Relaxed structures: amorphous SiO2/HfO2 with an oxide layer of 50% Al and 50% Be

Each slab has the added oxide between SiO2 below and HfO2 above. Learned potentials melted, quenched and relaxed it. DFT then relaxed only its middle, for up to 12 steps.

A slab (Al4Be4Hf24O106Si24), relaxed in r2SCAN:
162
Lattice="10.5 0 0 0 10.5 0 0 0 28" pbc="T T F"
O 4.412 6.795 5.412
O 7.144 5.593 5.513
O 6.762 8.245 5.552
O 9.366 8.758 5.56
O 7.743 0.365 5.746
O 1.712 7.989 5.742
O 1.966 5.513 5.948
Si 6.051 6.814 5.927
O 9.973 4.476 5.995
Si 2.872 6.86 6.133
Si 7.913 9.271 6.141
O 7.751 3.126 6.291
Si 8.308 4.665 6.317
O 5.55 1.588 6.422
Si 0.274 8.526 6.38
Si 7.18 1.645 6.621
Si 0.908 4.649 6.854
O 0.64 10.018 6.871
O 3.124 0.401 6.973
O 1.903 3.441 7.377
Si 4.538 0.977 7.54
O 5.881 6.712 7.539
O 10.245 7.582 7.58
O 8.402 5.485 7.714
O 3.268 7.054 7.71
Si 1.796 0.036 7.842
O 7.734 9.245 7.79
O 4.245 4.676 7.915
O 7.498 1.3 8.199
O 0.429 5.288 8.287
Si 4.544 6.226 8.297
Si 3.195 3.532 8.389
Si 9.655 6.299 8.365
O 5.365 10.351 8.39
O 4.045 2.17 8.498
O 1.057 1.199 8.737
Si 6.973 10.341 8.748
O 2.264 9.379 8.888
O 2.335 3.501 9.78
O 9.108 6.695 9.829
O 4.154 6.904 9.75
Si 3.283 8.423 9.919
Si 1.607 1.916 10.113
O 7.072 10.035 10.313
O 4.557 9.244 10.483
O 6.661 7.513 10.669
O 2.81 1.148 10.856
Si 8.018 6.694 11.037
O 0.457 2.435 11.099
Be 2.076 4.332 11.123
Si 6.048 8.975 11.065
O 2.369 8.096 11.233
O 1.472 5.675 11.301
O 7.681 5.188 11.525
O 5.307 3.897 11.632
Si 2.299 6.744 12.125
O 2.69 3.548 12.278
O 8.647 7.503 12.277
Al 3.279 1.851 12.39
Si 6.68 4.228 12.388
O 3.772 6.049 12.615
O 5.958 9.263 12.637
Al 0.69 2.639 12.821
O 7.49 2.882 12.864
Al 4.263 4.169 13.098
O 1.911 1.447 13.395
O 10.02 1.382 13.643
O 4.494 2.325 13.58
O 0.346 4.063 13.676
O 6.013 4.969 13.741
O 2.008 7.085 13.757
Si 8.638 7.475 13.88
Be 0.844 0.592 13.953
O 9.47 8.826 14.244
Si 3.402 6.347 14.269
Hf 8.272 1.906 14.35
O 9.549 6.257 14.368
O 7.157 7.431 14.575
Hf 5.668 9.226 14.594
O 3.359 4.757 14.712
O 7.224 0.209 14.846
Si 10.007 4.797 14.8
O 4.647 7.245 14.803
Be 4.348 1.603 14.911
Be 6.087 6.147 14.861
O 1.317 10.001 14.906
O 4.169 0.048 15.003
O 8.643 3.901 15.051
Si 10.489 9.203 15.428
O 3.595 2.192 16.183
O 0.465 4.884 16.153
O 6.057 5.424 16.386
O 9.85 10.379 16.366
O 8.648 1.969 16.525
O 1.171 2.097 16.546
O 6.234 2.255 16.496
O 0.411 8.081 16.49
Hf 2.45 0.432 16.566
Hf 2.344 3.894 16.618
O 5.907 9.248 16.618
O 2.937 6.042 16.799
Hf 7.634 3.856 16.928
Hf 7.627 0.132 16.96
O 8.536 5.719 16.974
O 2.975 8.879 17.021
O 8.278 8.747 17.12
Si 2.605 7.402 17.605
Al 7.9 7.175 17.674
Hf 10.213 1.86 18.001
Hf 5.016 2.186 18.032
O 3.873 3.895 18.023
O 3.819 0.507 18.111
Hf 10.257 5.471 18.126
Hf 5 5.612 18.081
Hf 10.089 9.069 18.179
Hf 4.817 9.236 18.222
O 9.191 3.693 18.281
O 1.156 0.197 18.373
O 1.278 3.972 18.456
O 8.999 0.337 18.597
O 6.316 0.359 18.569
O 6.373 3.894 18.581
O 1.318 7.225 18.572
O 6.419 7.197 18.568
O 3.935 7.347 18.606
O 9.293 7.234 18.771
O 0.06 2.061 20.211
O 5.306 2.062 20.235
O 0.058 5.56 20.211
O 5.305 5.561 20.233
O 0.058 9.06 20.211
O 5.304 9.061 20.234
O 2.587 2.054 20.42
O 7.832 2.063 20.418
O 2.586 5.556 20.417
O 7.832 5.561 20.419
O 2.587 9.057 20.42
O 7.83 9.062 20.421
Hf 1.473 0.306 20.699
Hf 6.717 0.312 20.716
Hf 1.473 3.805 20.696
Hf 6.717 3.811 20.717
Hf 1.472 7.307 20.696
Hf 6.717 7.31 20.716
Hf 4.053 2.055 21.818
Hf 9.31 2.061 21.798
Hf 4.052 5.555 21.816
Hf 9.31 5.559 21.798
Hf 4.053 9.055 21.818
Hf 9.309 9.06 21.798
O 0.1 0.31 22.166
O 2.904 0.305 22.239
O 5.348 0.309 22.19
O 8.162 0.313 22.233
O 0.103 3.807 22.166
O 2.905 3.806 22.233
O 5.348 3.809 22.192
O 8.163 3.812 22.234
O 0.102 7.311 22.165
O 2.905 7.305 22.234
O 5.348 7.307 22.191
O 8.163 7.31 22.233

A slab (Al4Be4Hf24O106Si24), relaxed in r2SCAN:
162
Lattice="10.5 0 0 0 10.5 0 0 0 28" pbc="T T F"
O 4.008 6.889 5.21
O 0.987 2.714 5.348
O 1.86 5.415 5.337
O 1.375 8.033 5.394
O 0.278 0.039 5.541
O 5.607 4.732 5.581
O 6.736 7.254 5.595
O 9.162 8.438 5.748
Si 2.464 6.873 5.807
O 5.872 1.86 5.931
Si 5.41 6.345 5.904
Si 0.933 4.253 5.97
Si 0.179 8.973 6.047
O 9.908 4.815 6.075
Si 1.073 1.298 6.2
O 6.916 9.828 6.194
O 2.594 0.757 6.421
Si 6.163 3.413 6.398
O 7.766 3.491 6.416
Si 7.649 8.38 6.386
Si 6.219 0.589 6.928
Si 8.824 4.387 7.216
O 2.664 7.051 7.427
O 1.383 4.031 7.499
O 5.21 6.527 7.503
O 4.829 0.07 7.624
O 0.377 8.959 7.646
O 0.527 1.597 7.73
Si 3.307 0.58 7.876
O 5.564 3.476 7.898
O 8.032 5.595 7.896
O 7.292 1.156 8.04
O 7.77 8.082 7.996
Si 3.836 6.4 8.354
O 3.392 2.081 8.499
Si 0.557 3.048 8.478
O 9.531 3.603 8.456
O 3.46 4.846 8.477
Si 4.21 3.451 8.762
O 2.446 10.055 8.838
Si 8.046 6.806 8.958
Si 1.134 9.14 9.061
Si 7.351 1.194 9.651
O 4.16 7.217 9.694
O 9.414 6.852 9.813
O 1.389 7.717 9.789
O 1.012 2.878 10.02
O 6.803 6.596 9.975
O 6.385 0.01 10.195
O 0.2 9.853 10.153
O 8.823 1.015 10.279
O 4.497 3.61 10.344
O 6.816 2.549 10.351
O 0.977 5.329 10.563
Si 0.339 6.803 10.634
Si 5.43 7.076 10.669
Si 9.475 10.255 11.062
Si 5.532 2.849 11.282
Si 0.735 3.899 11.279
O 8.297 9.138 11.258
O 5.703 8.404 11.515
Si 6.75 9.615 11.497
O 9.643 3.847 11.729
O 4.972 6.002 11.765
O 4.79 1.695 12.053
O 0.191 7.185 12.193
O 6.225 3.863 12.442
O 10.001 0.101 12.549
O 1.677 3.676 12.56
O 6.621 10.356 12.906
Si 5.621 5.311 13.031
Hf 8.378 3.999 13.167
O 7.131 5.829 13.44
Al 5.335 0.879 13.46
O 8.447 2.02 13.55
Si 9.787 1.067 13.808
Be 1.745 2.778 13.791
Al 10.455 6.788 13.854
O 9.711 5.176 14.124
O 0.598 1.859 14.152
O 4.534 5.343 14.18
Be 7.628 6.963 14.346
O 8.987 7.723 14.387
O 4.038 0.378 14.527
O 5.735 2.2 14.682
O 2.911 3.149 14.898
O 1.362 6.589 15.021
O 9.118 0.331 15.149
Be 4.06 1.984 15.229
Hf 2.895 5.138 15.296
O 8.176 3.718 15.428
O 6.789 7.49 15.511
Hf 7.483 1.784 15.576
Be 9.213 4.831 15.557
O 6.561 10.349 15.618
Hf 8.199 9.033 15.835
Al 4.832 10.322 16.019
O 4.274 1.41 16.732
O 9.639 5.694 16.724
O 4.196 5.718 16.802
O 9.943 8.797 16.79
O 0.613 1.847 17.028
O 4.533 8.86 16.958
O 1.69 4.881 17.055
O 1.822 8.841 17.122
Hf 0.707 7.105 17.192
Hf 5.811 7.105 17.271
O 7.652 1.303 17.54
Hf 0.598 10.495 17.596
Al 0.875 3.364 17.808
O 7.327 8.872 17.773
O 7.039 5.817 18.015
Hf 3.828 1.781 18.64
Hf 3.315 5.109 18.601
Hf 8.863 5.425 18.593
O 2.236 6.923 18.607
Hf 3.264 8.734 18.554
O 2.384 0.188 18.681
O 2.357 3.251 18.73
O 10.055 3.81 18.898
Hf 7.591 10.458 18.895
O 9.723 0.029 19.006
O 4.765 3.617 19.034
O 10.07 6.944 18.954
O 4.745 7.174 19.034
O 5.239 0.22 19.104
O 3.534 1.849 20.71
O 8.784 1.853 20.699
O 3.534 5.348 20.711
O 8.788 5.354 20.696
O 3.53 8.856 20.711
O 8.784 8.863 20.696
O 0.816 1.853 20.902
O 6.062 1.85 20.904
O 0.816 5.351 20.898
O 6.062 5.354 20.897
O 0.813 8.855 20.903
O 6.06 8.854 20.898
Hf 4.945 0.102 21.194
Hf 10.199 0.105 21.184
Hf 4.948 3.601 21.191
Hf 10.201 3.601 21.181
Hf 4.947 7.102 21.191
Hf 10.203 7.103 21.18
Hf 2.285 1.85 22.296
Hf 7.539 1.851 22.287
Hf 2.284 5.348 22.294
Hf 7.538 5.354 22.281
Hf 2.283 8.852 22.297
Hf 7.537 8.854 22.283
O 8.835 7.106 22.649
O 1.138 0.103 22.718
O 3.581 0.101 22.672
O 6.392 0.1 22.716
O 8.833 0.105 22.659
O 1.137 3.602 22.718
O 3.582 3.598 22.667
O 6.393 3.606 22.712
O 8.832 3.604 22.652
O 1.14 7.1 22.712
O 3.582 7.101 22.667
O 6.394 7.104 22.711

A slab (Al4Be4Hf24O106Si24), relaxed in r2SCAN:
162
Lattice="10.5 0 0 0 10.5 0 0 0 28" pbc="T T F"
O 7.545 0.778 5.157
O 10.329 0.141 5.274
O 1.851 8.677 5.385
O 4.796 1.503 5.501
O 2.401 5.958 5.603
O 2.276 0.732 5.651
O 6.737 3.185 5.669
Si 8.825 0.057 5.886
Si 6.364 1.635 5.914
O 4.416 7.71 5.886
O 8.548 8.969 5.881
Si 2.773 7.508 6.039
Si 1.202 10.078 5.979
O 6.147 5.694 6.081
O 2.776 3.269 6.161
Si 3.366 1.736 6.268
O 0.393 4.509 6.617
Si 2.027 4.667 6.571
Si 6.69 4.343 6.782
O 9.346 6.672 6.822
Si 5.548 6.995 6.843
Si 8.456 7.984 7.147
O 8.212 4.478 7.325
O 8.913 0.657 7.418
Si 9.656 5.201 7.433
O 6.854 7.806 7.355
O 6.475 1.238 7.497
O 2.497 7.604 7.638
O 0.888 9.844 7.569
O 3.584 1.217 7.784
O 5.593 3.934 7.924
O 2.55 5.073 8.059
O 4.798 6.534 8.203
Si 7.773 1.135 8.48
Si 3.217 6.475 8.549
O 9.142 8.653 8.451
Si 0.05 9.358 8.871
O 10.115 5.268 8.98
O 7.649 2.58 9.203
Si 6.124 3.258 9.328
Si 3.893 1.138 9.353
O 7.339 0.051 9.601
O 4.631 10.225 9.646
O 0.03 0.299 9.782
O 4.936 2.292 9.83
O 0.749 8.25 9.906
O 2.473 1.299 10.122
O 0.433 3.062 10.137
O 2.921 6.734 10.085
Si 6.056 9.836 10.34
O 6.392 4.403 10.409
Si 10.336 4.572 10.403
O 6.34 8.265 10.36
Si 0.908 1.518 10.482
Si 1.531 7.129 10.822
O 0.75 5.717 11.133
O 8.963 4.467 11.234
Be 6.827 7.509 11.527
Si 7.399 4.548 11.665
O 5.887 10.411 11.897
O 0.805 1.518 12.117
O 7.04 6.076 12.152
O 2.028 7.683 12.259
O 7.087 3.575 12.871
O 6.939 8.291 12.881
O 8.229 0.161 13.026
Si 6.843 9.905 13.098
Si 0.438 2.359 13.445
O 4.331 6.832 13.368
Si 2.781 7.281 13.621
O 9.337 2.481 13.667
O 1.203 3.697 13.782
Hf 6.211 6.684 14.037
O 0.681 9.126 14.051
Al 9.198 0.739 14.331
O 2.022 6.245 14.592
O 0.629 1.187 14.667
O 3.083 8.631 14.659
O 6.332 9.854 14.712
Hf 7.507 3.143 14.786
Al 1.814 10.047 14.921
O 5.841 2.144 14.951
Al 0.976 4.923 15.009
O 6.735 5.048 15.045
Be 10.245 8.732 15.088
O 7.97 7.479 15.156
O 9.104 9.742 15.33
O 3.048 0.786 15.424
O 9.782 5.398 15.354
Be 7.65 9.047 15.564
Hf 5.014 0.65 15.844
O 8.418 1.478 15.782
O 5.305 6.891 15.891
Al 3.947 7.954 16.034
Si 9.121 6.68 16.06
O 10.313 7.774 16.337
O 1.314 3.954 16.543
Hf 1.511 1.812 16.683
O 1.004 10.126 16.766
O 7.628 3.787 16.886
O 4.688 9.345 16.884
O 4.619 4.235 17.09
Hf 6.205 5.342 17.079
O 7.545 9.331 17.14
Hf 9.267 0.206 17.22
O 2.987 7.546 17.445
O 8.29 6.461 17.479
O 5.44 1.33 17.74
O 10.297 1.886 17.727
O 2.812 1.945 18.046
Hf 1.095 8.392 18.211
Be 6.518 0.367 18.343
O 0.751 6.474 18.407
O 7.894 1.057 18.503
Hf 1.027 4.606 18.46
O 5.957 6.988 18.532
Hf 4.383 3.04 18.598
Hf 8.153 3.036 18.616
Hf 7.722 8.052 18.65
Hf 4.403 8.419 18.684
O 9.681 9.187 18.828
O 6.335 4.014 19.097
O 9.68 4.216 19.159
O 2.841 4.359 19.206
O 2.658 9.34 19.191
O 6.171 9.56 19.189
O 0.97 2.956 20.806
O 4.471 2.955 20.803
O 7.974 2.957 20.801
O 0.963 8.207 20.798
O 4.472 8.205 20.798
O 7.982 8.207 20.798
O 0.97 0.234 20.993
O 4.471 0.231 20.994
O 7.973 0.234 20.99
O 0.969 5.481 20.994
O 4.47 5.48 20.995
O 7.971 5.483 20.99
Hf 2.718 4.366 21.288
Hf 6.221 4.367 21.285
Hf 9.719 4.365 21.286
Hf 2.719 9.62 21.282
Hf 6.224 9.618 21.28
Hf 9.721 9.615 21.283
Hf 0.97 1.7 22.388
Hf 4.472 1.702 22.385
Hf 7.973 1.701 22.383
Hf 0.968 6.954 22.382
Hf 4.471 6.953 22.382
Hf 7.973 6.953 22.381
O 2.717 8.246 22.75
O 6.223 8.245 22.75
O 9.721 0.55 22.811
O 2.721 0.554 22.809
O 6.222 0.553 22.808
O 2.721 2.996 22.761
O 6.223 2.995 22.756
O 9.717 2.993 22.759
O 2.719 5.806 22.81
O 6.221 5.805 22.808
O 9.718 5.801 22.81
O 9.722 8.245 22.761

A slab (Al4Be4Hf24O106Si24), relaxed in r2SCAN:
162
Lattice="10.5 0 0 0 10.5 0 0 0 28" pbc="T T F"
O 3.939 5.173 5.331
O 6.318 6.711 5.308
O 8.316 8.392 5.487
O 9.181 1.003 5.628
O 1.421 1.264 5.562
O 1.202 4.577 5.627
O 3.978 0.631 5.763
O 8.992 4.563 5.825
O 10.44 6.802 5.834
O 5.67 9.144 5.795
O 0.269 9.429 5.763
O 6.534 1.057 5.987
Si 5.37 5.598 6
Si 0.126 0.5 6.146
Si 6.825 8.054 6.07
O 6.305 4.277 6.156
Si 2.709 4.539 6.219
Si 9.786 8.22 6.193
Si 10.389 5.257 6.307
Si 5.329 0.082 6.437
Si 2.78 1.459 6.431
O 3.137 3.019 6.516
Si 7.97 1.132 6.71
Si 7.769 4.099 6.815
O 8.038 2.604 7.345
O 4.993 6.322 7.401
O 2.613 5.385 7.603
O 7.034 8.044 7.698
O 0.086 0.824 7.758
O 9.595 8.329 7.809
O 8.042 10.459 7.822
O 2.591 0.856 7.932
O 10.423 5.112 7.942
O 5.168 0.045 8.06
O 7.86 4.992 8.164
Si 3.793 6.082 8.444
Si 8.206 8.943 8.387
Si 1.27 0.757 8.859
Si 9.235 4.966 9.034
O 3.122 7.429 9.122
O 0.963 9.916 9.625
Si 5.073 10.112 9.617
O 4.306 5.234 9.749
O 5.848 8.762 9.835
O 1.299 2.038 9.873
O 9.258 3.565 9.854
Be 6.709 7.596 9.949
O 8.253 8.489 9.943
O 9.448 6.101 10.172
O 3.622 9.732 10.242
O 5.714 0.808 10.519
O 6.543 6.284 10.583
Si 3.241 8.176 10.58
Si 5.07 5.862 11.081
Be 1.071 9.753 11.083
Si 8.926 3.152 11.38
Si 1.171 1.996 11.478
O 7.568 2.312 11.502
O 4.202 7.228 11.482
Si 8.616 8.844 11.507
O 1.933 8.427 11.593
Si 6.75 0.942 11.735
Si 9.366 6.041 11.791
O 10.144 9.214 11.829
O 7.7 10.1 11.832
O 10.09 2.157 11.91
O 1.659 0.513 11.971
O 8.868 4.564 12.238
O 1.972 3.102 12.286
O 8.493 7.385 12.252
O 5.12 4.979 12.428
O 0.376 6.325 12.418
Al 0.655 8.17 12.87
O 6.092 1.004 13.202
Be 2.299 10.262 13.187
O 3.631 9.721 13.584
Al 2.039 3.084 14.002
Al 1.362 5.974 13.987
O 1.027 9.733 14.024
O 3.083 6.383 14.184
Hf 4.604 5.068 14.358
Si 6.683 0.323 14.548
O 8.327 0.385 14.536
O 3.611 3.422 14.506
O 0.651 7.448 14.511
O 1.024 4.429 14.648
O 6.356 9.213 14.589
Hf 4.193 8.404 14.839
O 0.899 1.98 14.866
O 5.566 6.882 14.919
Hf 10.157 0.387 15.122
O 8.28 6.551 15.123
Be 1.132 8.654 15.35
Al 7.039 7.737 15.409
O 8.644 3.912 15.669
O 6.038 1.123 15.784
O 2.539 8.558 16.034
Hf 0.007 3.429 16.157
Si 8.513 5.437 16.235
O 10.469 9.298 16.315
O 5.002 4.733 16.41
O 9.698 1.598 16.737
O 10.125 5.487 16.755
O 4.836 9.099 16.755
O 3.286 1.473 16.961
O 7.415 8.239 17.061
O 7.493 5.513 17.493
Hf 5.261 1.452 17.555
O 1.354 3.646 17.791
O 6.686 2.893 17.97
Hf 3.165 8.798 17.957
Hf 5.808 4.717 18.078
O 1.699 7.337 18.241
O 6.847 0.306 18.267
Hf 8.414 1.772 18.317
Hf 6.138 8.908 18.296
Hf 0.058 8.95 18.299
Hf 0.663 5.676 18.42
O 1.696 10.203 18.415
Hf 2.356 1.986 18.486
O 4.549 7.357 18.733
O 4.121 3.185 18.779
O 9.39 3.408 18.828
O 9.748 7.067 18.836
O 4.344 10.413 18.828
O 9.425 10.484 18.849
O 0.434 1.744 20.43
O 5.685 1.745 20.432
O 5.685 5.25 20.431
O 0.435 5.253 20.427
O 0.437 8.751 20.429
O 5.686 8.751 20.431
O 3.158 1.754 20.625
O 8.407 1.755 20.625
O 3.158 5.253 20.626
O 8.406 5.254 20.624
O 3.158 8.753 20.624
O 8.409 8.752 20.625
Hf 4.273 0.003 20.914
Hf 9.523 0.004 20.912
Hf 4.272 3.504 20.918
Hf 9.521 3.505 20.914
Hf 4.273 7.005 20.915
Hf 9.523 7.004 20.912
Hf 1.687 1.751 22.014
Hf 6.938 1.751 22.016
Hf 1.686 5.253 22.014
Hf 6.938 5.253 22.016
Hf 1.687 8.752 22.014
Hf 6.939 8.752 22.015
O 0.394 0.003 22.386
O 2.834 0.003 22.438
O 5.645 0.004 22.387
O 8.086 0.002 22.438
O 0.394 3.505 22.384
O 2.835 3.503 22.442
O 5.644 3.503 22.389
O 8.085 3.504 22.441
O 0.394 7.005 22.386
O 2.835 7.002 22.439
O 5.644 7.007 22.387
O 8.086 7.001 22.44

A slab (Al4Be4Hf24O106Si24), relaxed in r2SCAN:
162
Lattice="10.5 0 0 0 10.5 0 0 0 28" pbc="T T F"
O 1.486 5.811 5.11
O 1.448 0.438 5.404
O 2.027 2.975 5.366
O 0.643 8.482 5.467
O 9.312 0.175 5.785
O 3.98 1.221 5.782
Si 1.259 4.335 5.824
O 6.756 0.891 5.947
O 10.128 4.132 5.863
Si 1.515 7.2 6.02
O 5.111 9.277 6.028
Si 0.287 9.986 6.026
Si 2.407 1.551 6.1
O 3.102 7.544 6.233
Si 5.26 0.381 6.353
Si 8.188 0.898 6.759
Si 4.492 8.036 6.911
O 7.865 5.227 7.04
O 8.543 2.497 7.086
Si 9.067 4.085 7.119
O 5.612 6.841 7.107
O 1.867 4.511 7.327
O 0.76 6.857 7.426
O 0.387 9.993 7.649
O 2.063 1.444 7.73
Si 6.961 6.324 7.905
O 5.217 0.581 7.953
O 8.077 10.421 8.104
Si 0.943 5.465 8.247
O 7.754 7.709 8.338
O 10.018 4.666 8.37
O 4.125 8.691 8.368
Si 0.948 0.635 8.651
O 6.418 5.367 9.044
Si 7.719 9.166 9.072
Si 4.861 9.972 9.061
O 10.459 1.639 9.46
O 1.687 5.849 9.632
O 6.252 9.43 9.655
O 1.554 10.172 9.803
O 4.218 5.786 10.395
O 8.676 9.111 10.371
O 4 10.335 10.366
Si 5.794 5.475 10.502
Si 2.749 6.351 10.723
Si 2.637 9.586 10.818
Si 10.157 2.48 10.853
O 0.6 3.775 10.93
O 2.71 7.95 10.861
O 8.535 2.69 10.965
O 6.157 4.054 11.187
O 6.555 6.736 11.206
Si 7.601 3.645 11.907
Be 1.661 4.117 11.893
O 8.471 5.045 11.923
Si 8.754 9.072 11.971
O 0.041 1.683 12.233
O 2.398 5.544 12.175
O 10.201 9.637 12.32
O 2.301 10.01 12.331
Si 7.613 6.325 12.383
O 8.657 7.553 12.614
O 7.59 9.878 12.786
O 2.172 2.932 12.877
Si 1.003 9.766 13.246
O 7.206 3.221 13.396
Si 0.74 2.164 13.621
O 6.62 5.81 13.553
Al 3.255 5.754 13.828
O 4.467 1.658 13.952
Si 3.414 2.832 14.03
O 4.234 4.264 14.024
O 1.019 8.399 14.088
O 4.295 7.119 14.15
O 0.999 0.612 14.263
Si 7.335 9.488 14.346
O 10.407 3.239 14.413
Al 6.332 4.227 14.585
Be 5.858 6.821 14.564
O 6.626 8.123 14.689
O 9.678 5.76 15.104
O 2.171 6.228 15.129
O 8.794 9.328 15.137
O 2.354 2.627 15.218
O 6.59 0.098 15.291
Hf 10.099 7.597 15.299
Al 3.127 7.953 15.279
Al 5.324 1.343 15.437
Be 10.385 4.417 15.391
O 2.939 9.64 15.383
Be 1.927 0.16 15.72
O 6.302 2.822 15.815
O 6.235 5.589 15.84
O 4.116 1.385 16.794
O 0.731 4.303 16.796
O 3.609 7.416 16.932
O 0.835 7.631 16.857
O 1.299 0.814 16.981
O 8.837 7.698 17.04
O 8.941 0.89 17.099
Hf 7.787 9.606 17.13
Hf 2.194 2.614 17.248
O 3.397 4.347 17.153
O 8.396 4.28 17.222
Hf 2.106 5.975 17.266
Hf 7.406 6.188 17.357
Hf 7.54 2.392 17.465
O 6.396 8.162 17.652
O 6.52 0.5 17.889
Hf 10.354 0.724 18.592
Hf 4.744 0.918 18.628
Hf 9.971 4.307 18.608
O 5.918 5.88 18.649
Hf 4.679 7.728 18.579
O 0.734 2.619 18.727
O 5.962 2.811 18.661
Hf 4.669 4.325 18.697
Hf 10.216 7.828 18.669
O 0.731 5.979 18.805
O 0.746 9.489 18.919
O 8.707 9.505 18.971
O 3.953 9.576 19.013
O 3.402 2.518 19.072
O 8.727 2.574 19.133
O 3.388 6.078 19.099
O 8.688 6.069 19.088
O 9.868 0.812 20.742
O 9.87 4.309 20.746
O 9.873 7.806 20.747
O 4.622 0.802 20.754
O 4.626 4.305 20.752
O 4.626 7.797 20.757
O 2.095 0.797 20.938
O 7.341 0.812 20.946
O 2.095 4.297 20.94
O 2.099 7.796 20.945
O 7.344 7.809 20.95
O 7.343 4.314 20.951
Hf 3.211 2.549 21.232
Hf 8.457 2.562 21.231
Hf 3.213 6.045 21.235
Hf 8.459 6.061 21.235
Hf 3.212 9.548 21.237
Hf 8.456 9.561 21.229
Hf 0.621 0.8 22.326
Hf 5.873 0.807 22.34
Hf 0.623 4.298 22.33
Hf 5.872 4.307 22.342
Hf 0.624 7.798 22.331
Hf 5.874 7.805 22.344
O 4.579 2.557 22.709
O 9.829 2.557 22.703
O 4.576 6.049 22.717
O 9.827 6.056 22.708
O 4.575 9.554 22.716
O 9.826 9.561 22.701
O 1.771 2.546 22.753
O 7.021 2.559 22.762
O 1.768 6.045 22.754
O 7.021 6.061 22.768
O 1.766 9.547 22.754
O 7.018 9.559 22.759

A slab (Al4Be4Hf24O106Si24), relaxed in r2SCAN:
162
Lattice="10.5 0 0 0 10.5 0 0 0 28" pbc="T T F"
O 3.78 10.468 5.123
O 1.109 0.936 5.202
O 9.047 0.356 5.412
O 6.567 9.819 5.382
O 8.426 7.992 5.54
Si 2.573 0.771 5.883
Si 8.095 9.594 5.914
Si 10.237 1.318 6.037
O 10.096 2.97 6.047
O 6.473 6.124 6.039
Si 5.128 10.182 6.047
O 3.135 2.263 6.221
O 8.878 5.301 6.286
Si 7.968 6.648 6.396
O 5.051 3.951 6.566
O 5.435 1.147 6.729
O 4.681 8.892 6.932
Si 4.541 2.48 7.017
Si 9.962 4.317 7.009
Si 5.628 5.337 7.189
O 0.673 5.413 7.289
O 2.347 10.496 7.318
O 8.275 9.634 7.527
O 10.433 0.871 7.591
O 2.32 7.533 7.707
O 4.578 6.407 7.797
Si 3.906 7.888 7.946
O 7.896 7.128 7.965
Si 0.96 6.769 8.182
O 10.276 7.886 8.17
Si 1.273 0.52 8.422
O 6.603 4.826 8.388
O 9.624 3.639 8.456
Si 8.754 8.41 8.479
O 4.354 2.448 8.624
O 1.736 2.094 8.736
Si 3.015 2.678 9.539
O 4.044 8.226 9.526
O 1.077 6.193 9.714
O 1.503 10.258 9.803
Si 9.431 3.565 10.029
O 2.794 4.233 9.989
Si 6.806 4.637 9.985
O 8.654 8.888 9.985
O 6.379 3.09 10.374
O 8.377 4.738 10.413
O 8.813 2.138 10.488
Si 1.482 4.942 10.645
O 6.916 0.307 10.666
O 0.319 3.815 10.777
O 6.111 5.81 10.841
O 3.048 1.819 10.9
Si 7.275 1.867 10.984
Si 2.364 0.363 11.116
Si 3.646 8.361 11.097
Si 7.815 9.53 11.214
O 3.698 9.967 11.348
O 2.166 7.995 11.634
O 7.004 8.259 11.793
Si 6.14 6.903 12.053
O 4.62 7.476 12.064
O 1.242 0.443 12.231
O 1.63 5.365 12.21
O 8.775 10.136 12.339
O 7.207 2.051 12.597
Al 10.303 0.022 13.039
Al 1.861 8.407 13.275
O 6.689 6.179 13.414
Si 1.019 5.513 13.688
O 0.251 8.983 13.806
O 9.954 5.947 13.957
O 2.821 9.628 13.993
O 9.898 1.387 14.096
Hf 7.951 1.994 14.334
O 1.679 6.896 14.318
O 1.297 4.106 14.487
O 5.334 9.326 14.561
Hf 8.055 5.426 14.727
Be 2.528 3.126 14.791
O 9.119 3.598 14.783
O 3.98 3.415 14.902
O 6.662 3.611 14.934
Al 0.166 2.664 15.126
O 8.397 7.625 15.099
Si 3.855 9.656 15.169
Hf 10.357 7.722 15.347
O 1.774 1.941 15.387
O 7.882 0.318 15.543
Hf 6.847 8.846 15.663
Si 5.29 3.552 15.759
O 3.825 0.527 16.099
O 3.349 8.474 16.197
Be 2.537 1.295 16.585
O 7.757 5.548 16.644
O 5.017 4.865 16.78
O 0.18 6.354 16.766
O 0.044 9.299 16.787
O 10.125 2.089 16.878
O 5.463 2.352 16.935
O 5.901 7.475 16.892
O 5.853 10.004 17.031
Hf 9.088 0.321 17.212
Be 4.893 0.685 17.273
Hf 3.896 7.147 17.444
O 8.161 8.965 17.544
O 2.628 2.764 17.71
O 1.953 0.479 17.874
Al 3.763 4.04 17.887
O 2.756 5.451 17.857
Hf 6.705 5.603 18.282
Be 8.758 7.82 18.411
O 7.704 0.814 18.535
Hf 0.859 2.26 18.538
Hf 0.91 5.99 18.516
O 2.225 7.743 18.56
Hf 1.104 9.363 18.559
Hf 6.37 9.097 18.691
Hf 6.475 2.329 18.773
O 7.593 3.928 18.761
O 5.038 0.641 19.018
O 0.194 4.123 18.986
O 10.243 0.504 19.076
O 4.958 4.022 19.144
O 7.525 7.263 19.07
O 4.864 7.706 19.117
O 10.148 7.671 19.07
O 0.918 2.329 20.749
O 0.921 5.825 20.747
O 0.92 9.326 20.749
O 6.171 2.329 20.754
O 6.17 5.83 20.755
O 6.174 9.326 20.753
O 8.891 2.33 20.942
O 3.644 5.832 20.949
O 8.893 5.832 20.942
O 8.895 9.33 20.943
O 3.646 2.331 20.951
O 3.643 9.333 20.951
Hf 4.759 0.582 21.242
Hf 10.008 0.582 21.231
Hf 4.76 4.083 21.239
Hf 10.008 4.081 21.229
Hf 4.757 7.583 21.241
Hf 10.009 7.581 21.23
Hf 2.172 2.33 22.335
Hf 7.425 2.328 22.337
Hf 2.171 5.828 22.335
Hf 7.427 5.831 22.336
Hf 2.17 9.329 22.336
Hf 7.427 9.327 22.337
O 0.879 0.58 22.704
O 6.133 0.579 22.711
O 0.878 4.081 22.703
O 6.132 4.083 22.712
O 0.878 7.58 22.704
O 6.131 7.585 22.711
O 3.319 0.581 22.766
O 8.574 0.579 22.758
O 3.32 4.081 22.763
O 8.572 4.081 22.755
O 3.317 7.581 22.764
O 8.575 7.579 22.76
